Relaxed structures from a DFT study of a Si dangling bond (backed by two Si and one O) near the interface of HfO2/nitrided SiO2 on Si(001)

They can include metastable forms and reference structures, such as a clean host or a free molecule. Learned potentials proposed many of the starting structures, and made any amorphous part.

A periodic cell (H7Hf66N16O244Si248, charge +1), relaxed in HSE06:
581
Lattice="10.8885 10.8885 0 -10.8885 10.8885 0 0.129 1.8907 38.3862" pbc="T T T"
O 0.239 6.119 0.026
O 0.239 17.008 0.028
O 2.23 8.253 0.054
O 2.231 19.142 0.054
Si 1.684 2.236 0.27
Si -3.855 7.472 0.337
Si 7.033 7.472 0.339
Si -1.728 9.769 0.333
Si 9.161 9.77 0.334
Si -4.353 12.139 0.302
Si 6.535 12.139 0.303
Si 1.684 13.125 0.271
Si -0.919 4.993 0.371
Si -6.168 10.557 0.442
Si 4.72 10.558 0.442
Si -0.918 15.881 0.374
Si 3.867 4.434 0.524
Si 3.867 15.323 0.524
Si 1.226 7.173 0.821
Si 1.227 18.062 0.822
Si -8.063 11.459 1.537
Si 2.826 11.46 1.538
Si -5.331 14.026 1.522
Si 5.557 14.026 1.522
Si 0.073 3.276 1.654
Si -2.642 5.964 1.659
Si -5.389 8.693 1.663
Si 5.499 8.693 1.664
Si 0.075 14.164 1.656
Si -2.642 16.852 1.661
Si -0.115 8.758 1.78
Si -2.748 11.311 1.778
Si 8.14 11.311 1.779
Si -0.114 19.647 1.781
Si 2.743 5.872 1.985
Si 2.744 16.761 1.985
Si -4.017 4.543 2.934
Si -9.466 10.113 2.945
Si 1.421 10.113 2.945
Si -4.017 15.431 2.935
Si -1.315 1.878 2.972
Si -6.753 12.777 2.999
Si -1.315 12.765 2.973
Si 4.137 12.778 3
Si -1.411 7.342 3.132
Si -6.732 7.356 3.083
Si 4.155 7.356 3.083
Si -1.41 18.231 3.133
Si 1.344 4.512 3.219
Si -4.069 9.957 3.152
Si 6.819 9.958 3.153
Si 1.347 15.401 3.221
Si 0.073 0.547 4.355
Si -2.678 3.226 4.356
Si -5.346 5.943 4.361
Si 5.542 5.942 4.359
Si -8.147 8.727 4.369
Si 2.741 8.727 4.369
Si -5.447 11.39 4.399
Si 0.072 11.434 4.356
Si 5.441 11.392 4.4
Si -2.678 14.113 4.357
Si 2.794 3.185 4.46
Si -0.014 5.965 4.457
Si -2.717 8.658 4.523
Si 8.172 8.659 4.523
Si 2.797 14.075 4.463
Si -0.013 16.853 4.457
Si 4.154 4.606 5.734
Si 1.397 7.342 5.739
Si -1.295 10.06 5.738
Si 9.595 10.063 5.737
Si -4.053 12.754 5.717
Si 6.836 12.757 5.718
Si 4.158 15.496 5.738
Si 1.4 18.23 5.739
Si 1.407 1.849 5.797
Si -1.362 4.583 5.784
Si -4.055 7.279 5.828
Si 6.833 7.279 5.826
Si -6.797 10.05 5.777
Si 4.088 10.053 5.776
Si 1.407 12.738 5.795
Si -1.361 15.469 5.783
Si 0.035 3.235 7.127
Si 2.779 5.971 7.077
Si -5.432 8.677 7.133
Si 0.033 8.685 7.106
Si 5.456 8.681 7.128
Si -2.684 11.406 7.081
Si 8.204 11.407 7.079
Si -5.396 14.118 7.095
Si 0.037 14.122 7.127
Si 5.496 14.119 7.101
Si 2.779 16.858 7.079
Si 0.033 19.573 7.103
Si -2.685 5.937 7.176
Si -8.141 11.383 7.166
Si 2.746 11.387 7.166
Si -2.685 16.826 7.171
Si -1.351 1.866 8.462
Si -4.066 4.584 8.492
Si 1.419 4.619 8.452
Si -6.774 7.303 8.48
Si -1.29 7.31 8.498
Si 4.11 7.31 8.474
Si -9.517 10.014 8.483
Si -4.033 10.05 8.466
Si 1.366 10.023 8.484
Si 6.852 10.054 8.461
Si -6.765 12.779 8.48
Si -1.349 12.752 8.461
Si 4.121 12.784 8.481
Si -4.069 15.47 8.481
Si 1.42 15.505 8.454
Si -1.288 18.197 8.493
Si -2.686 3.245 9.826
Si 2.767 3.275 9.837
Si 5.467 5.944 9.837
Si 2.717 8.642 9.806
Si -2.682 8.664 9.826
Si 8.203 8.664 9.813
Si -5.394 11.426 9.836
Si 0.006 11.394 9.82
Si 5.492 11.43 9.831
Si 10.892 11.386 9.811
Si -2.685 14.141 9.812
Si 2.764 14.162 9.843
Si 2.708 19.512 9.812
Si 0.109 5.966 9.871
Si 0.101 16.848 9.867
Si 5.461 16.821 9.852
Si 1.357 1.903 11.124
Si -6.804 9.995 11.078
Si 4.072 10.02 11.083
Si 1.349 12.802 11.136
Si -1.288 4.588 11.167
Si 4.091 4.646 11.248
Si -4.022 7.269 11.172
Si -1.308 9.997 11.19
Si -4.06 12.851 11.197
Si 6.81 12.858 11.205
Si -1.292 15.466 11.161
Si -4.025 18.165 11.169
Si -1.308 20.88 11.179
Si 1.478 7.295 11.291
Si 4.086 15.526 11.268
Si 1.481 18.154 11.298
Si -5.513 8.582 12.419
Si 5.378 8.601 12.405
Si -8.196 11.366 12.383
Si -2.668 11.449 12.432
Si 2.713 11.405 12.394
Si 8.205 11.434 12.407
Si -2.61 16.821 12.532
Si 0.036 3.222 12.579
Si -2.615 5.925 12.551
Si 0.083 8.649 12.591
Si 0.038 14.143 12.575
Si 5.45 14.223 12.646
Si -5.401 14.258 12.613
Si 0.065 19.51 12.568
Si 2.874 6.003 12.77
Si 2.834 16.84 12.803
Si -4.175 10.091 13.522
Si 6.714 10.092 13.53
Si -6.826 12.743 13.723
Si 1.447 10.064 13.848
Si 3.979 12.777 13.789
Si 1.43 20.909 13.843
Si -1.335 12.709 13.873
Si 9.515 12.695 13.867
Si -1.258 7.283 13.964
Si -4 15.607 14.024
Si 6.869 15.596 14.027
Si -1.241 18.145 13.966
Si 1.328 4.715 14.053
Si 1.364 15.459 14.085
Si -6.578 7.322 14.167
Si 4.328 7.355 14.171
Si -3.07 8.504 14.705
Si -3.045 19.391 14.687
Si -8.645 13.649 14.82
Si -5.681 11.145 14.949
Si 5.203 11.19 14.922
Si -2.533 3.347 15.197
Si -7.863 8.99 15.22
Si 3.041 9.03 15.219
Si 0.213 11.525 15.197
Si -2.518 14.235 15.188
Si 0.163 22.364 15.162
Si -4.411 6.717 15.322
Si 2.42 13.73 15.282
Si -4.397 17.616 15.315
Si -0.35 5.641 15.505
Si -0.291 16.486 15.483
O -1.361 4.396 15.552
O -6.757 10.133 15.614
O 4.17 10.143 15.62
O -9.615 12.653 15.642
O -1.384 15.306 15.58
O 1.282 12.631 15.771
H -2.893 9.149 16.009
H 8.028 9.147 15.992
O -4.952 11.938 16.12
O 5.981 11.958 16.089
O -0.528 10.713 16.405
O -0.51 21.619 16.436
H 3.114 14.223 16.492
O 2.282 8.611 16.596
O -3.061 13.635 16.601
O 7.856 13.646 16.628
O 2.271 19.469 16.6
O -3.641 6.741 16.853
O -3.645 17.635 16.851
O -0.127 5.878 17.101
O -0.092 16.758 17.087
Si -3.895 12.403 17.222
Si 6.999 12.41 17.223
O -2.913 11.163 17.518
O 7.981 11.17 17.53
Si -1.499 10.389 17.649
Si 9.387 10.389 17.668
O 2.25 6.308 17.763
O -6.442 7.817 17.809
O 4.444 7.811 17.808
O -1.673 8.756 17.783
O 2.275 17.173 17.8
O -1.673 19.646 17.787
Si 2.814 7.808 17.912
Si 2.818 18.681 17.923
Si -2.94 7.735 17.992
Si -2.942 18.624 17.989
Si 0.869 5.706 18.385
O -4.1 8.759 18.442
O 6.788 8.76 18.441
O -4.818 12.897 18.441
O 6.063 12.901 18.435
Si 0.872 16.583 18.388
O 1.424 4.178 18.725
O -6.681 14.813 18.81
O 4.211 14.828 18.843
O 1.414 15.059 18.76
Si 5.403 8.224 19.05
O -0.826 11.033 18.975
O 10.065 11.025 18.992
Si -5.483 8.225 19.054
O -2.622 6.731 19.262
Si -5.257 14.183 19.294
Si 5.634 14.184 19.3
O -2.623 17.62 19.259
N 2.38 8.351 19.425
N 2.385 19.236 19.432
Si 2.802 4.233 19.61
Si 2.797 15.115 19.633
N -4.01 15.225 19.585
N 6.884 15.224 19.588
O 0.259 6.397 19.721
O 0.259 17.287 19.721
O -8.171 11.083 19.843
O 2.718 11.084 19.842
O -5.17 6.887 19.921
O 5.718 6.888 19.919
O -6.075 9.419 19.947
O 4.81 9.418 19.943
Si -3.869 5.93 20.057
Si -3.87 16.819 20.054
Si -7.675 9.584 20.213
Si 3.211 9.584 20.211
Si -1.313 11.756 20.326
Si 9.573 11.756 20.338
O -2.505 12.795 20.311
O 8.382 12.794 20.314
O 2.805 5.563 20.487
O 2.797 16.434 20.528
O -8.06 13.824 20.659
O 2.834 13.805 20.671
O 0.073 1.683 20.908
O 0.073 12.572 20.902
O -5.438 13.582 20.899
O 5.462 13.577 20.906
O -1.105 4.224 21.108
O -1.107 15.113 21.105
Hf 1.81 7.276 21.178
Hf 1.807 18.164 21.185
O -1.478 10.581 21.406
O 9.405 10.585 21.422
Hf -3.148 14.432 21.442
Hf 7.741 14.432 21.446
Hf -1.14 6.333 21.523
Hf -1.14 17.222 21.516
O -0.115 8.25 21.6
Hf -8.967 11.5 21.59
Hf 1.927 11.511 21.585
O -0.115 19.143 21.6
N -3.303 5.71 21.659
Si -6.836 13.667 21.723
Si 4.064 13.659 21.73
N -3.303 16.598 21.655
N -8.209 9.433 21.846
N 2.679 9.431 21.844
Si -0.289 3.027 21.88
Si -0.29 13.915 21.874
O -2.548 8.21 21.971
O -2.549 19.098 21.97
Si -1.299 9.198 22.18
Si -1.3 20.085 22.186
O 0.662 5.878 22.291
O 0.655 16.77 22.297
O -7.316 12.305 22.476
O 3.585 12.296 22.482
O 1.064 3.324 22.637
O 1.063 14.213 22.632
O -1.564 13.388 22.731
O 9.325 13.388 22.735
O 2.983 6.741 22.843
O -6.819 14.871 22.8
O 4.075 14.866 22.803
O 2.981 17.633 22.851
O -5.414 8.16 23.042
O 5.475 8.158 23.04
Hf -3.776 7.149 23.254
Hf -3.776 18.036 23.253
Hf 2.146 4.944 23.427
O -3.88 14.298 23.385
O 7.01 14.299 23.39
Hf 2.148 15.832 23.421
O -9.524 11.298 23.51
O 1.367 11.3 23.506
O -1.66 6.328 23.649
O -1.664 17.217 23.648
Hf -7.248 8.526 23.672
Hf 3.639 8.524 23.667
O -1.185 9.596 23.75
O -1.186 20.478 23.757
O 1.457 8.366 24.311
O 1.458 19.257 24.313
Hf -2.527 13.189 24.542
Hf 8.362 13.187 24.545
Hf -5.542 15.012 24.547
Hf -7.816 12.158 24.589
Hf 3.074 12.156 24.589
O -5.949 13.001 24.623
O 4.941 13.001 24.627
Hf 5.348 15.013 24.55
O -4.507 5.884 24.76
O -3.78 11.57 24.759
O 7.109 11.568 24.761
O -4.508 16.77 24.759
Hf 0.57 9.99 24.95
O 1.079 5.653 24.983
O -7.298 10.273 25.031
O 3.589 10.271 25.031
O 1.08 16.54 24.98
Hf 0.568 20.877 24.956
O 3.605 4.911 25.139
O -3.387 8.295 25.055
O -1.073 11.832 25.082
O 9.816 11.83 25.085
O -8.841 13.899 25.055
O 2.048 13.899 25.054
O 3.606 15.8 25.139
O -3.39 19.182 25.056
O -0.98 3.655 25.188
O -0.981 14.544 25.186
Hf -0.953 5.644 25.346
Hf -0.952 16.533 25.343
Hf -2.574 10.098 25.352
Hf 8.313 10.095 25.356
O 3.741 7.636 25.491
O 3.742 18.527 25.495
Hf 0.332 2.288 25.97
Hf 1.947 7.232 26.011
O -9.389 11.499 26.01
O 1.499 11.499 26.008
Hf 0.332 13.178 25.967
Hf 1.946 18.118 26.01
O -0.938 9.465 26.286
O -0.939 20.353 26.291
O -3.179 13.474 26.43
O 7.71 13.473 26.433
Hf -3.983 6.866 26.544
Hf -5.111 12.307 26.475
Hf 5.778 12.306 26.477
Hf -3.984 17.752 26.543
O -2.403 5.753 26.628
O -5.559 14.485 26.613
O 5.33 14.486 26.616
O -2.402 16.644 26.626
O -7.231 12.501 26.695
O 3.657 12.5 26.697
O 1.438 9.07 26.754
Hf -7.668 14.67 26.846
Hf 3.22 14.67 26.845
O 1.44 19.958 26.755
O -0.019 6.69 27.047
O -0.018 17.579 27.046
Hf -7.824 10.397 27.201
Hf 3.064 10.397 27.201
O -5.312 8.19 27.347
O 5.575 8.189 27.347
O -3.19 10.895 27.277
O 7.697 10.894 27.279
O 1.399 3.237 27.593
O 2.614 5.931 27.633
O -5.791 10.638 27.556
O 5.097 10.637 27.557
O -0.655 12.697 27.629
O 10.232 12.697 27.631
O 1.398 14.127 27.592
O 2.614 16.82 27.633
O -5.042 16.655 27.934
O 5.847 16.657 27.934
O -2.798 8.221 27.997
Hf -0.806 8.484 27.996
O -2.8 19.108 27.999
Hf -0.808 19.37 27.999
Hf -2.595 12.717 28.258
Hf 8.293 12.715 28.262
O -4.669 12.847 28.419
O 6.219 12.846 28.421
Hf -4.323 9.556 28.541
Hf 6.564 9.554 28.542
Hf 4.394 7.169 28.642
O 3.085 8.788 28.641
Hf 4.395 18.059 28.641
O 3.086 19.677 28.642
O -8.968 11.223 28.674
O 1.92 11.223 28.673
O -7.005 14.709 28.841
O 3.883 14.709 28.841
Hf -4.954 14.803 28.813
Hf 5.934 14.804 28.812
Hf 0.893 5.728 28.866
Hf 0.894 16.615 28.865
Hf -10.163 12.86 29.199
Hf 0.726 12.86 29.198
O -0.575 10.014 29.267
O -2.966 14.487 29.341
O 7.922 14.486 29.342
O -0.576 20.901 29.269
O 0.55 7.665 29.352
O 0.55 18.552 29.353
O -0.183 4.073 29.537
O -0.182 14.96 29.537
O -5.268 8.305 29.844
O 5.619 8.305 29.845
Hf 1.523 9.59 29.938
Hf 1.524 20.477 29.938
O -1.365 12.584 29.967
O 9.524 12.584 29.969
O 2.069 5.674 30.349
O 4.646 6.047 30.349
O -3.519 10.479 30.283
O 7.369 10.479 30.283
O 2.068 16.561 30.349
O 4.645 16.936 30.348
O -8.899 13.757 30.612
O 1.99 13.757 30.611
Hf -7.468 15.26 30.8
Hf 3.42 15.26 30.8
Hf -1.585 3.673 30.921
O 0.832 11.608 30.941
O -5.383 14.454 30.891
O 5.506 14.455 30.891
Hf -1.585 14.561 30.921
O 0.832 22.497 30.942
O -2.064 5.572 31.164
O -7.889 9.794 31.183
O 2.999 9.795 31.182
Hf -1.171 10.92 31.203
O -2.064 16.46 31.164
Hf -1.17 21.808 31.205
O 0.16 9.269 31.645
O 0.161 20.157 31.646
Hf -5.395 7.462 31.737
Hf 5.494 7.462 31.739
Si -4.187 10.661 31.856
Si 6.701 10.661 31.856
N -5.344 11.943 32.065
N 5.545 11.944 32.065
Si -4.863 13.543 32.156
Si 6.026 13.543 32.156
O -3.186 13.656 32.31
O 7.703 13.656 32.311
O 0.159 4.122 32.361
N -5.171 9.381 32.382
N 5.717 9.381 32.382
Hf -9.711 13.158 32.397
Hf 1.178 13.158 32.396
O 0.16 15.01 32.361
Si -2.407 6.38 32.525
Si -2.407 17.268 32.525
O 0.547 6.681 32.633
O -1.77 7.888 32.556
N -0.799 12.654 32.562
N 10.09 12.653 32.564
O 0.548 17.569 32.634
O -1.769 18.776 32.556
O -3.982 6.484 32.652
Si -0.176 8.136 32.737
Hf -6.887 10.463 32.651
Hf 4.001 10.463 32.651
N -2.72 10.981 32.661
N 8.168 10.981 32.661
O -3.981 17.372 32.653
Si -0.175 19.024 32.738
O -7.811 14.751 32.817
O 3.077 14.751 32.816
O 4.015 6.966 32.91
O 4.015 17.855 32.909
Si -2.313 12.491 33.283
Si 8.576 12.491 33.284
Si -0.001 5.355 33.394
Si -0.001 16.243 33.394
O -8.302 12.05 33.491
O 2.586 12.05 33.492
O -5.333 14.315 33.503
O 5.555 14.314 33.503
O -1.595 5.573 33.694
O -1.594 16.46 33.694
O 2.947 9.499 34.033
O 2.947 20.388 34.034
Si -6.76 14.765 34.079
Si 4.128 14.765 34.079
O 0.337 8.678 34.164
O 0.337 19.566 34.165
Si 3.977 6.803 34.504
Si 3.977 17.691 34.503
O 0.715 5.04 34.814
Si 1.831 8.635 34.788
O 0.716 15.928 34.815
Si 1.831 19.523 34.788
O -2.599 12.785 34.871
O 8.288 12.785 34.871
O -9.857 13.396 34.876
O 1.03 13.395 34.877
O -6.639 16.147 34.867
O 4.25 16.147 34.866
O 2.485 7.172 35.016
Si -8.399 12.634 35.017
Si 2.489 12.635 35.017
O 2.485 18.06 35.015
O -5.748 7.688 35.238
O 5.14 7.687 35.239
O -7.232 13.706 35.214
O 3.656 13.706 35.214
Si 0.439 3.778 35.784
Si 0.439 14.667 35.784
O -1.146 3.702 36.006
O -1.146 14.591 36.007
O 1.605 9.255 36.25
O -8.355 11.656 36.257
O 2.535 11.657 36.257
Si -2.213 13.413 36.329
Si 8.676 13.412 36.329
O 1.605 20.143 36.251
Si -5.741 8.337 36.712
Si 5.147 8.337 36.713
O -6.64 9.687 36.677
O 4.249 9.687 36.677
Si -8.154 10.189 36.888
Si 2.734 10.189 36.888
O 1.215 3.72 37.182
O -3.5 13.984 37.162
O 7.389 13.984 37.163
O 1.214 14.608 37.183
O -4.297 8.738 37.314
O 6.591 8.739 37.315
O -1.346 12.39 37.267
O 9.543 12.389 37.267
H -6.283 12.097 37.415
H 4.606 12.097 37.415
H -1.301 6.367 37.463
H -1.299 17.254 37.465
O 4.501 7.237 37.682
O 4.501 18.125 37.681
O 2.92 5.265 38.297
O -2.624 10.474 38.284
O 8.264 10.474 38.286
O 2.92 16.153 38.297
